Relaxed structures from a DFT study of Cl on O's site in amorphous In-Ga-Zn oxide (In:Ga:Zn = 1:3:2)

They can include metastable forms and reference structures, such as a clean host or a free molecule. Learned potentials proposed many of the starting structures, and made any amorphous part.

A periodic cell (ClGa36In12O95Zn24, charge +1), relaxed in r2SCAN:
168
Lattice="12.9295 0 0 0 12.9295 0 0 0 12.9295" pbc="T T T"
Ga 1.056 7.884 0.025
O 10.317 4.708 0.085
Ga 4.169 6.616 0.059
O 1.786 11.555 0.151
O 6.997 1.796 0.33
O 5.407 7.904 0.52
Ga 4.06 2.117 0.673
O 2.269 2.288 0.676
O 0.087 6.439 0.662
O 4.631 10.614 0.69
In 8.631 3.178 0.77
O 5.851 5.5 0.796
O 4.315 0.298 0.94
In 10.938 6.48 0.935
Ga 6.986 7.007 0.975
Ga 10.956 9.94 1.497
O 0.247 0.812 1.633
Cl 2.993 5.473 1.588
O 1.528 8.795 1.584
Ga 1.381 10.655 1.73
O 7.193 12.171 1.666
O 10.37 12.417 1.657
Ga 6.783 1.091 2.022
O 5.108 2.872 2.078
O 9.18 10.042 2.124
O 12.476 10.881 2.064
Ga 1.331 2.166 2.241
Zn 0.602 5.387 2.206
O 10.758 8.14 2.154
Ga 6.035 4.491 2.299
O 7.953 4.549 2.276
O 8.439 1.789 2.479
In 5.018 11.676 2.489
Ga 8.825 11.777 2.481
O 7.317 7.737 2.605
Ga 11.977 12.753 2.607
O 0.435 3.618 2.821
O 11.027 5.297 2.827
O 2.731 11.432 2.794
Ga 9.023 8.382 3.092
Ga 2.075 8.016 3.228
O 5.671 0.602 3.468
O 2.399 1.457 3.639
Ga 9.189 4.965 3.622
O 3.847 8.204 3.561
O 11.194 1.249 3.724
Zn 4.217 2.063 3.713
O 5.45 5.456 3.699
Zn 5.583 7.454 3.652
Zn 11.758 3.356 3.818
O 1.116 6.524 3.798
Ga 1.977 12.607 4.008
Ga 9.357 1.463 4.05
O 9.377 6.776 4.188
O 5.431 10.589 4.182
O 9.068 12.417 4.165
O 0.135 12.522 4.219
O 1.561 9.411 4.331
Zn 11.427 6.527 4.361
O 9.878 3.443 4.503
O 8.921 9.39 4.694
In 3.579 9.907 4.916
Zn 6.963 9.832 5.104
Zn 6.282 1.095 5.321
O 7.908 4.894 5.274
Ga 12.135 0.733 5.431
O 8.114 1.691 5.443
O 4.987 2.64 5.356
O 6.416 7.947 5.38
In 5.851 4.483 5.46
Ga 1.272 5.78 5.524
O 2.826 11.937 5.505
O 12.407 5.282 5.642
Zn 7.984 6.859 5.594
O 12.389 2.622 5.667
O 11.604 8.014 5.703
Zn 0.365 9.001 5.693
Ga 9.432 11.701 5.848
O 2.256 4.37 6.136
Ga 9.985 8.828 6.096
Ga 8.518 3.34 6.157
O 10.607 0.166 6.32
O 7.693 11.198 6.323
O 1.157 7.247 6.75
O 3.784 8.938 6.726
O 0.601 0.541 6.774
In 1.294 2.566 6.782
Ga 11.591 3.934 6.829
O 10.457 10.447 6.786
O 5.014 5.617 6.937
Zn 5.144 7.623 6.872
Ga 1.588 11.907 6.885
O 0.564 10.396 7.043
O 8.993 7.646 7.083
O 5.931 0.525 7.167
O 9.912 3.012 7.364
O 7.078 3.576 7.449
Zn 3.767 4.096 7.368
O 10.707 5.412 7.559
In 12.175 6.811 7.59
Zn 4.031 0.579 7.673
Zn 9.932 1.135 7.821
Ga 7.02 12.052 7.763
O 3.039 2.265 7.871
Zn 2.402 8.309 7.881
O 12.899 3.491 8.175
O 2.794 12.13 8.26
O 6.288 7.607 8.449
In 11.893 10.445 8.383
Zn 6.4 2.087 8.508
Zn 6.306 5.217 8.496
O 8.562 12.748 8.504
Zn 9.471 4.515 8.669
Ga 8.13 7.525 8.669
O 11.813 8.411 8.869
O 6.01 11.119 8.983
O 4.736 4.161 9.178
O 3.232 7.05 9.281
O 8.107 5.77 9.358
O 2.22 9.474 9.522
O 4.819 1.025 9.551
Zn 6.273 9.239 9.566
O 10.644 0.946 9.667
O 12.801 6.064 9.684
O 0.275 11.649 9.729
Ga 0.372 4.309 9.8
Ga 2.095 11.298 9.759
O 8.216 8.816 9.94
Ga 3.575 5.411 9.957
O 10.619 10.803 9.982
Ga 9.568 12.262 9.988
In 3.211 2.308 10.139
O 2.195 4.181 10.1
Ga 5.064 12.185 10.127
O 7.319 2 10.199
In 12.669 0.858 10.257
O 9.979 3.919 10.415
Ga 12.105 7.592 10.52
Ga 3.258 8.396 10.567
Zn 9.13 2.077 10.701
O 1.719 1.02 10.863
O 4.902 9.16 10.921
O 3.492 11.68 10.946
O 12.654 3.072 11.046
In 8.973 5.624 11.387
O 4.55 5.662 11.478
O 10.559 7.163 11.458
Zn 12.091 10.804 11.463
Ga 6.263 1.485 11.589
O 0.12 8.742 11.625
O 8.948 12.664 11.648
O 5.963 12.595 11.666
In 9.146 8.929 11.782
O 4.704 2.597 11.89
Ga 11.12 3.514 11.854
Zn 5.839 4.354 11.964
O 12.202 12.743 12.024
O 7.684 4.171 12.079
O 2.748 7.631 12.198
O 7.38 9.932 12.431
O 10.082 2.118 12.529
Ga 5.625 9.488 12.585
O 10.71 9.994 12.629
Zn 7.5 11.837 12.613
Zn 10.483 0.195 12.81
Zn 1.056 0.499 12.789
Ga 3.58 11.883 12.793
O 8.462 7.119 12.864

A periodic cell (ClGa36In12O95Zn24, charge +1), relaxed in HSE06:
168
Lattice="12.9295 0 0 0 12.9295 0 0 0 12.9295" pbc="T T T"
Ga 4.196 6.628 0.036
Ga 1.061 7.831 0.042
O 10.352 4.787 0.066
O 1.787 11.55 0.138
O 6.977 1.801 0.353
O 5.399 7.92 0.532
Ga 4.059 2.11 0.669
O 2.265 2.251 0.671
O 0.163 6.368 0.742
O 4.644 10.625 0.687
In 8.603 3.175 0.78
O 5.88 5.512 0.785
O 4.313 0.291 0.932
Ga 6.99 7.032 0.948
In 11.071 6.33 1.163
Ga 10.97 9.881 1.458
O 0.25 0.779 1.638
Cl 3.092 5.402 1.556
O 1.526 8.777 1.586
Ga 1.37 10.641 1.704
O 7.231 12.147 1.67
O 10.375 12.444 1.656
Ga 6.822 1.046 2.026
O 12.464 10.848 2.038
O 5.062 2.902 2.068
O 10.741 8.089 2.126
Ga 1.334 2.124 2.238
Zn 0.836 5.324 2.247
O 9.24 10.031 2.153
Ga 6.016 4.496 2.283
O 7.936 4.51 2.296
O 8.454 1.777 2.482
In 5 11.675 2.487
Ga 8.863 11.763 2.484
O 7.338 7.73 2.583
Ga 11.973 12.736 2.605
O 0.446 3.58 2.805
O 2.711 11.421 2.772
O 10.992 5.188 2.944
Ga 9.028 8.366 3.095
Ga 2.099 8.031 3.235
O 5.678 0.597 3.443
O 3.867 8.235 3.543
O 2.406 1.422 3.624
Zn 5.594 7.456 3.639
O 11.2 1.252 3.728
Zn 4.219 2.056 3.691
Ga 9.127 4.916 3.676
O 5.465 5.46 3.692
Zn 11.753 3.348 3.818
O 1.239 6.49 3.808
Ga 1.963 12.582 3.996
Ga 9.36 1.458 4.063
O 9.363 6.744 4.185
O 5.417 10.612 4.183
O 9.097 12.405 4.167
O 0.12 12.505 4.209
O 1.571 9.396 4.349
Zn 11.354 6.464 4.485
O 9.839 3.406 4.55
O 8.908 9.353 4.699
In 3.585 9.901 4.925
Zn 6.961 9.849 5.102
Zn 6.273 1.099 5.321
O 4.996 2.645 5.325
O 7.891 4.888 5.297
Ga 12.137 0.739 5.42
In 5.84 4.48 5.444
O 6.412 7.958 5.366
O 8.112 1.661 5.459
Ga 1.297 5.789 5.543
O 2.812 11.912 5.488
Zn 7.981 6.876 5.601
O 12.385 2.63 5.673
O 12.44 5.278 5.657
O 11.591 8.016 5.725
Zn 0.356 9.011 5.703
Ga 9.437 11.724 5.864
Ga 9.975 8.838 6.114
Ga 8.503 3.315 6.174
O 2.252 4.364 6.152
O 10.62 0.177 6.33
O 7.699 11.214 6.326
O 0.625 0.557 6.73
O 3.777 8.927 6.719
In 1.289 2.574 6.788
Ga 11.595 3.931 6.84
O 1.161 7.25 6.756
O 10.457 10.458 6.78
O 5.017 5.609 6.912
Zn 5.15 7.62 6.858
Ga 1.586 11.914 6.872
O 0.542 10.428 7.032
O 8.982 7.657 7.096
O 5.916 0.526 7.17
O 9.904 3.039 7.383
O 7.061 3.559 7.444
Zn 3.763 4.101 7.377
O 10.732 5.431 7.534
In 12.197 6.819 7.605
Zn 4.02 0.582 7.687
Zn 9.938 1.157 7.821
Ga 7.015 12.064 7.762
O 3.025 2.268 7.878
Zn 2.411 8.31 7.898
O 12.9 3.485 8.181
O 2.776 12.13 8.255
O 6.272 7.614 8.442
In 11.892 10.463 8.377
Zn 6.397 2.083 8.52
Zn 6.306 5.218 8.478
O 8.549 12.776 8.504
Zn 9.497 4.577 8.674
Ga 8.111 7.547 8.682
O 11.895 8.442 8.842
O 5.985 11.147 8.973
O 4.724 4.183 9.168
O 8.09 5.785 9.346
O 3.21 7.052 9.308
Zn 6.237 9.258 9.547
O 2.219 9.485 9.541
O 4.801 1.036 9.558
O 10.644 0.974 9.669
O 12.791 6.057 9.672
O 0.266 11.661 9.739
Ga 0.378 4.312 9.799
Ga 2.085 11.308 9.76
O 8.18 8.896 9.885
O 10.61 10.85 9.947
Ga 3.576 5.416 9.97
Ga 9.556 12.304 9.983
In 3.198 2.313 10.133
O 2.198 4.185 10.113
Ga 5.056 12.202 10.132
O 7.306 2.003 10.218
In 12.655 0.879 10.264
O 9.976 3.946 10.42
Ga 12.075 7.59 10.492
Ga 3.244 8.4 10.584
Zn 9.116 2.134 10.708
O 1.696 1.049 10.84
O 4.887 9.161 10.932
O 3.484 11.703 10.944
O 12.641 3.097 11.049
O 10.422 7.218 11.186
In 8.973 5.652 11.389
Zn 12.018 10.866 11.448
O 4.577 5.668 11.468
Ga 6.258 1.484 11.605
O 0.093 8.64 11.663
In 9.126 8.915 11.722
O 5.972 12.598 11.659
O 8.956 12.688 11.651
O 4.707 2.599 11.893
Ga 11.116 3.557 11.853
Zn 5.857 4.35 11.97
O 12.185 12.785 12.022
O 7.712 4.17 12.084
O 2.751 7.613 12.21
O 7.381 9.933 12.424
O 10.075 2.179 12.549
Ga 5.632 9.493 12.583
O 10.693 9.97 12.599
Zn 7.513 11.829 12.601
Zn 10.472 0.252 12.822
Zn 1.057 0.498 12.783
O 8.388 7.152 12.765
Ga 3.578 11.877 12.793

A periodic cell (ClGa36In12O95Zn24, charge -1), relaxed in r2SCAN:
168
Lattice="12.9295 0 0 0 12.9295 0 0 0 12.9295" pbc="T T T"
Zn 0.842 0.175 0.025
Ga 4.188 6.542 0.041
O 10.311 4.764 0.052
Ga 1.111 7.879 0.054
O 1.743 11.368 0.236
O 7.024 1.81 0.366
Ga 3.371 1.957 0.523
O 0.107 6.444 0.641
O 5.319 7.914 0.571
O 5.958 5.506 0.75
O 4.556 10.686 0.695
In 8.666 3.182 0.818
In 10.958 6.602 0.836
Ga 6.961 7.108 0.939
O 4.207 0.345 1.077
Ga 10.929 10.084 1.504
Cl 3.008 5.49 1.601
O 0.395 0.881 1.742
O 1.534 8.731 1.65
O 7.141 12.315 1.748
O 10.419 12.53 1.682
Ga 1.393 10.579 1.869
O 10.714 8.259 2.079
O 12.48 10.941 2.103
Ga 6.676 1.318 2.151
Ga 1.605 2.258 2.225
O 8.137 4.685 2.227
O 9.173 10.21 2.156
Ga 6.23 4.582 2.3
Zn 0.396 5.384 2.254
O 5.556 2.91 2.44
O 8.472 1.82 2.51
O 7.355 7.887 2.533
In 5.012 11.761 2.499
Ga 8.812 11.962 2.502
O 11.164 5.488 2.734
Ga 12.036 12.839 2.667
O 0.509 3.589 2.82
O 2.726 11.41 2.902
Ga 9.047 8.492 3.063
Ga 2.073 7.93 3.279
O 5.57 5.706 3.548
O 5.65 0.605 3.641
Ga 9.384 5.03 3.566
Zn 5.642 7.697 3.575
O 3.83 8.209 3.584
O 11.245 1.271 3.811
O 2.487 1.492 3.755
Zn 4.29 2.148 3.787
O 1.091 6.471 3.839
Zn 11.971 3.288 4.002
Ga 9.402 1.573 4.09
O 9.422 6.838 4.148
O 5.437 10.53 4.119
Ga 2.014 12.668 4.077
O 9.076 12.518 4.213
O 1.524 9.354 4.346
O 0.171 12.532 4.264
O 10.016 3.512 4.436
Zn 11.493 6.607 4.366
O 8.94 9.445 4.696
In 3.552 9.927 4.879
Zn 6.985 9.922 5.124
In 5.893 4.722 5.265
O 7.97 4.933 5.285
Zn 6.271 1.206 5.43
O 8.109 1.825 5.444
O 6.475 8.006 5.356
Ga 12.166 0.702 5.524
O 5.057 2.874 5.459
O 12.341 5.159 5.471
Ga 1.221 5.628 5.543
Zn 8.051 6.913 5.564
O 2.836 11.902 5.555
O 11.619 8.008 5.759
Zn 0.406 8.927 5.769
O 12.469 2.551 5.853
Ga 9.405 11.777 5.897
Ga 10.021 8.873 6.082
Ga 8.511 3.414 6.242
O 2.214 4.271 6.159
O 10.589 0.206 6.377
O 7.649 11.301 6.36
O 3.75 8.886 6.676
O 0.576 0.401 6.839
Ga 11.592 3.986 6.815
O 1.102 7.122 6.779
Zn 5.19 7.663 6.821
O 10.447 10.491 6.792
O 5.068 5.644 6.873
Ga 1.594 11.821 6.925
Zn 3.914 3.924 7.064
O 8.987 7.737 7.075
O 0.55 10.322 7.114
In 1.25 2.437 7.226
O 5.924 0.674 7.283
O 9.998 3.029 7.315
O 10.65 5.481 7.509
Zn 4.003 0.487 7.744
O 3.238 2.23 7.711
O 7.405 3.722 7.761
In 12.188 6.766 7.75
Zn 2.467 8.086 7.84
Ga 6.998 12.177 7.83
Zn 9.941 1.194 7.893
O 0.006 3.904 8.148
O 2.835 11.942 8.283
Zn 6.357 5.379 8.449
O 6.318 7.659 8.422
In 11.851 10.446 8.412
O 8.563 12.792 8.533
Zn 9.35 4.552 8.595
Zn 6.154 2.38 8.681
Ga 8.171 7.651 8.68
O 11.766 8.414 8.953
O 5.99 11.179 9.022
O 4.962 4.098 9.082
O 3.347 6.871 9.229
O 1.211 1.592 9.294
O 8.166 5.945 9.427
O 2.219 9.227 9.481
Zn 6.264 9.295 9.576
O 10.627 0.95 9.699
O 4.622 0.96 9.667
Ga 2.114 11.033 9.729
O 12.851 6.112 9.83
Ga 0.45 4.326 9.889
Ga 3.725 5.219 9.903
O 8.22 8.973 9.921
O 0.329 11.495 9.865
O 10.608 10.89 9.989
Ga 9.524 12.356 10.054
In 12.607 0.761 10.216
O 2.286 4.11 10.176
Ga 4.973 12.152 10.195
O 7.076 1.871 10.305
In 2.964 2.083 10.271
O 9.961 3.996 10.359
Ga 3.317 8.204 10.524
Ga 12.129 7.637 10.614
Zn 8.71 2.54 10.844
O 4.912 9.044 10.92
O 3.433 11.479 10.96
O 12.699 3.158 11.169
O 4.639 5.628 11.445
In 8.975 5.698 11.399
Zn 12.101 10.754 11.456
O 10.575 7.249 11.557
O 0.143 8.788 11.705
O 8.884 12.515 11.74
Ga 6.044 1.46 11.775
Ga 11.088 3.542 11.806
In 9.077 9.066 11.801
O 5.779 12.564 11.795
O 7.737 4.104 11.999
O 12.128 12.755 12.016
O 2.427 0.979 12.071
O 4.575 2.644 12.068
Zn 5.837 4.245 12.057
O 2.756 7.546 12.176
O 10.01 2.162 12.461
O 7.267 9.955 12.487
Ga 5.497 9.512 12.615
O 10.686 10.066 12.633
Zn 7.37 11.874 12.729
Zn 10.376 0.245 12.793
O 8.38 7.212 12.767
Ga 3.471 12 12.787

A periodic cell (ClGa36In12O95Zn24, charge -1), relaxed in HSE06:
168
Lattice="12.9295 0 0 0 12.9295 0 0 0 12.9295" pbc="T T T"
Zn 0.835 0.181 0.017
Ga 4.176 6.538 0.036
O 10.279 4.773 0.066
Ga 1.114 7.877 0.056
O 1.736 11.367 0.236
O 7.034 1.812 0.373
Ga 3.373 1.947 0.525
O 5.301 7.909 0.562
O 0.123 6.445 0.658
O 4.563 10.69 0.697
In 8.669 3.182 0.823
O 5.95 5.507 0.763
In 10.989 6.572 0.842
Ga 6.942 7.108 0.922
O 4.202 0.33 1.074
Ga 10.924 10.063 1.488
Cl 3.017 5.463 1.589
O 1.531 8.732 1.648
O 0.387 0.872 1.74
O 10.421 12.56 1.679
O 7.156 12.319 1.751
Ga 1.379 10.578 1.863
O 10.674 8.24 2.031
O 12.463 10.928 2.097
Ga 6.69 1.32 2.156
Ga 1.596 2.246 2.228
O 8.135 4.672 2.23
O 9.195 10.223 2.174
Ga 6.234 4.579 2.304
Zn 0.425 5.373 2.267
O 5.57 2.909 2.443
O 8.479 1.828 2.513
O 7.355 7.879 2.508
In 5.012 11.768 2.494
Ga 8.829 11.974 2.499
O 11.167 5.484 2.741
Ga 12.028 12.845 2.67
O 0.503 3.573 2.819
O 2.707 11.411 2.891
Ga 9.038 8.488 3.048
Ga 2.081 7.931 3.274
O 5.658 0.607 3.636
Ga 9.384 5.03 3.555
O 5.571 5.691 3.555
Zn 5.639 7.678 3.572
O 3.834 8.222 3.567
O 2.49 1.476 3.745
O 11.245 1.279 3.827
Zn 4.293 2.142 3.78
O 1.13 6.459 3.843
Zn 11.976 3.297 4.028
Ga 9.405 1.578 4.09
O 9.419 6.832 4.136
O 5.416 10.556 4.121
Ga 2.004 12.658 4.07
O 9.084 12.521 4.213
O 1.531 9.341 4.346
O 0.161 12.539 4.265
O 10.003 3.522 4.442
Zn 11.476 6.591 4.387
O 8.925 9.424 4.685
In 3.549 9.919 4.875
Zn 6.976 9.939 5.116
In 5.896 4.716 5.266
O 7.958 4.939 5.285
O 6.475 8.018 5.34
Zn 6.278 1.221 5.435
O 8.117 1.837 5.445
Ga 12.166 0.704 5.533
O 5.054 2.882 5.457
O 12.345 5.142 5.461
Ga 1.218 5.627 5.548
O 2.807 11.878 5.545
Zn 8.051 6.923 5.553
O 11.612 8.011 5.752
Zn 0.4 8.927 5.761
O 12.473 2.548 5.88
Ga 9.404 11.785 5.898
Ga 10.013 8.868 6.066
Ga 8.533 3.429 6.228
O 2.203 4.276 6.173
O 10.593 0.2 6.382
O 7.65 11.316 6.362
O 3.746 8.866 6.655
Ga 11.608 3.996 6.836
O 1.089 7.118 6.783
Zn 5.209 7.667 6.812
O 10.438 10.484 6.773
O 0.568 0.398 6.857
O 5.083 5.648 6.859
Ga 1.583 11.816 6.923
Zn 3.903 3.915 7.056
O 8.984 7.742 7.071
O 0.532 10.324 7.106
O 5.922 0.682 7.29
In 1.231 2.441 7.257
O 10.01 3.046 7.309
O 10.679 5.494 7.524
O 3.207 2.226 7.718
Zn 4.002 0.5 7.759
O 7.437 3.736 7.758
In 12.205 6.774 7.78
Zn 2.487 8.053 7.837
Ga 6.997 12.189 7.832
Zn 9.944 1.207 7.884
O 0.016 3.924 8.168
O 2.825 11.943 8.276
Zn 6.372 5.385 8.43
O 6.333 7.684 8.416
In 11.836 10.414 8.386
O 8.556 12.808 8.537
Zn 9.361 4.566 8.598
Zn 6.17 2.405 8.688
Ga 8.178 7.665 8.681
O 11.741 8.409 8.968
O 5.988 11.2 9.028
O 4.975 4.107 9.057
O 3.363 6.852 9.235
O 1.152 1.623 9.335
O 8.18 5.965 9.43
O 2.247 9.206 9.477
Zn 6.276 9.312 9.582
O 10.658 0.931 9.672
O 4.587 0.965 9.682
Ga 2.147 11.004 9.716
O 12.883 6.148 9.822
O 0.356 11.443 9.839
Ga 0.463 4.354 9.913
Ga 3.741 5.2 9.904
O 8.24 8.991 9.918
O 10.645 10.931 9.958
Ga 9.528 12.367 10.042
In 12.613 0.587 10.126
O 2.305 4.095 10.156
Ga 4.975 12.169 10.207
O 7.06 1.887 10.32
In 2.924 2.065 10.281
O 9.947 4.001 10.369
Ga 3.336 8.183 10.522
Ga 12.112 7.629 10.629
Zn 8.686 2.565 10.881
O 4.917 9.039 10.922
O 3.44 11.478 10.962
O 12.739 3.327 11.278
O 4.636 5.622 11.449
In 8.965 5.693 11.403
Zn 12.087 10.72 11.456
O 10.574 7.225 11.582
O 0.126 8.777 11.718
O 8.901 12.519 11.728
Ga 6.04 1.465 11.791
Ga 11.085 3.567 11.813
In 9.045 9.045 11.814
O 5.793 12.574 11.792
O 7.731 4.108 12.017
O 12.142 12.726 11.988
O 2.429 0.978 12.075
O 4.581 2.641 12.093
Zn 5.827 4.242 12.086
O 2.751 7.541 12.17
O 10.015 2.18 12.465
O 7.257 9.96 12.487
Ga 5.491 9.51 12.617
O 10.651 10.05 12.621
O 8.306 7.217 12.695
Zn 7.383 11.88 12.722
Zn 10.397 0.258 12.776
Ga 3.46 11.986 12.795

A periodic cell (Ga36In12O96Zn24), relaxed in r2SCAN:
168
Lattice="12.9295 0 0 0 12.9295 0 0 0 12.9295" pbc="T T T"
O 10.406 4.834 0.009
Ga 4.037 6.606 0.023
Ga 1.066 7.852 0.03
Zn 0.868 0.195 0.115
O 1.742 11.36 0.199
O 1.976 1.874 0.438
O 6.796 1.941 0.477
Ga 3.796 1.942 0.561
O 0.314 6.3 0.685
O 5.439 7.597 0.677
In 8.508 3.358 0.849
O 4.655 10.489 0.777
O 4.204 0.175 0.945
O 5.958 5.032 0.921
In 11.245 6.234 1.213
Ga 7.144 6.48 1.194
O 3.145 5.679 1.345
Ga 10.982 9.825 1.433
O 1.517 8.699 1.629
O 7.244 12.18 1.711
O 10.347 12.499 1.688
Ga 1.334 10.533 1.837
O 0.226 0.618 1.867
Ga 6.904 1.067 2.081
O 4.138 2.991 2.056
Ga 4.574 4.768 2.088
O 8.383 5.044 2.065
Zn 1.333 5.286 2.056
O 10.747 8.041 2.063
O 9.254 10.009 2.143
O 12.421 10.791 2.117
Ga 1.307 2.055 2.196
O 8.445 1.968 2.531
In 4.998 11.714 2.504
Ga 8.875 11.728 2.515
O 7.379 7.697 2.575
O 0.599 3.631 2.666
O 2.676 11.379 2.842
Ga 11.874 12.657 2.778
O 11.191 5.236 3.036
Ga 9.054 8.339 3.088
Ga 2.192 7.968 3.253
O 5.65 0.73 3.417
O 3.928 8.434 3.426
Zn 5.629 7.637 3.501
O 2.319 1.357 3.628
Ga 9.307 4.998 3.647
O 5.113 5.667 3.56
O 11.238 1.257 3.808
Zn 4.088 2.049 3.786
O 1.529 6.344 3.79
Zn 12.037 3.566 3.953
Ga 1.859 12.549 4.027
Ga 9.429 1.556 4.07
O 5.466 10.715 4.239
O 9.1 12.443 4.175
O 9.465 6.801 4.255
O 1.564 9.335 4.339
O 0.037 12.37 4.373
Zn 11.446 6.538 4.54
O 9.928 3.478 4.566
O 8.926 9.372 4.682
In 3.587 9.963 4.904
In 5.872 4.668 5.124
Zn 6.991 9.854 5.12
O 5.058 2.8 5.25
O 7.911 4.921 5.245
Zn 6.289 1.203 5.308
O 6.423 7.952 5.314
O 8.134 1.718 5.422
Ga 12.14 0.762 5.512
O 12.509 5.192 5.5
Ga 1.378 5.699 5.549
O 2.789 11.933 5.51
Zn 8.017 6.911 5.605
Zn 0.396 8.995 5.736
O 12.513 2.609 5.751
O 11.632 8.04 5.786
Ga 9.445 11.782 5.888
Ga 9.995 8.869 6.109
Ga 8.535 3.356 6.165
O 2.248 4.294 6.269
O 10.576 0.249 6.394
O 7.747 11.168 6.382
O 3.781 8.874 6.643
O 10.505 10.5 6.741
Ga 11.649 3.974 6.788
O 1.184 7.196 6.759
O 0.555 0.468 6.864
O 5.209 5.564 6.857
Zn 5.197 7.612 6.852
Ga 1.574 11.874 6.907
O 5.947 0.479 7.096
Zn 3.966 3.99 7.102
O 8.969 7.725 7.108
O 0.583 10.354 7.112
In 1.3 2.442 7.219
O 9.98 3.1 7.349
O 10.761 5.522 7.407
Zn 4.057 0.413 7.629
O 3.326 2.204 7.603
O 7.231 3.437 7.561
In 12.261 6.848 7.705
Ga 7.028 12.039 7.79
Zn 9.934 1.246 7.9
Zn 2.454 8.277 7.863
O 12.861 3.686 8.216
O 2.848 11.967 8.235
Zn 6.415 5.037 8.41
O 6.26 7.78 8.44
In 11.868 10.518 8.393
Zn 6.462 1.938 8.515
O 8.496 12.868 8.546
Zn 9.57 4.652 8.604
Ga 8.076 7.602 8.689
O 11.871 8.49 8.901
O 5.986 11.149 9.027
O 4.758 4.121 9.123
O 3.368 7.067 9.244
O 8.101 5.803 9.276
O 4.815 0.951 9.502
O 1.496 1.534 9.453
O 2.262 9.412 9.524
O 10.644 1.034 9.708
Zn 6.267 9.297 9.678
Ga 2.083 11.216 9.737
O 12.786 6.106 9.77
In 3.338 2.425 9.871
Ga 0.416 4.344 9.88
Ga 3.672 5.422 9.91
O 10.587 10.973 9.934
O 0.294 11.612 9.859
O 8.193 8.896 9.965
Ga 9.525 12.44 10.047
O 2.247 4.265 10.097
In 12.668 0.949 10.227
Ga 5.027 12.177 10.192
O 7.202 1.874 10.295
O 10.031 4.021 10.368
Ga 12.054 7.653 10.558
Ga 3.347 8.383 10.553
Zn 8.836 2.527 10.84
O 3.39 11.77 10.981
O 12.688 3.113 11.135
O 4.931 9.158 11.084
O 10.413 7.271 11.263
In 8.991 5.692 11.358
Zn 11.983 10.883 11.426
O 4.577 5.624 11.495
Ga 6.174 1.431 11.723
O 0.056 8.722 11.724
O 8.922 12.635 11.75
O 5.911 12.542 11.757
O 4.58 2.509 11.869
Ga 11.114 3.539 11.854
O 7.737 4.079 11.924
In 9.058 8.857 11.859
Zn 5.836 4.282 12.025
O 12.178 12.873 12.026
O 2.726 7.658 12.148
O 9.959 2.245 12.567
O 7.356 9.862 12.586
O 10.658 10.026 12.593
Zn 7.48 11.745 12.627
O 8.174 7.041 12.71
Ga 5.674 9.22 12.812
Ga 3.549 11.683 12.838
Zn 10.416 0.334 12.851
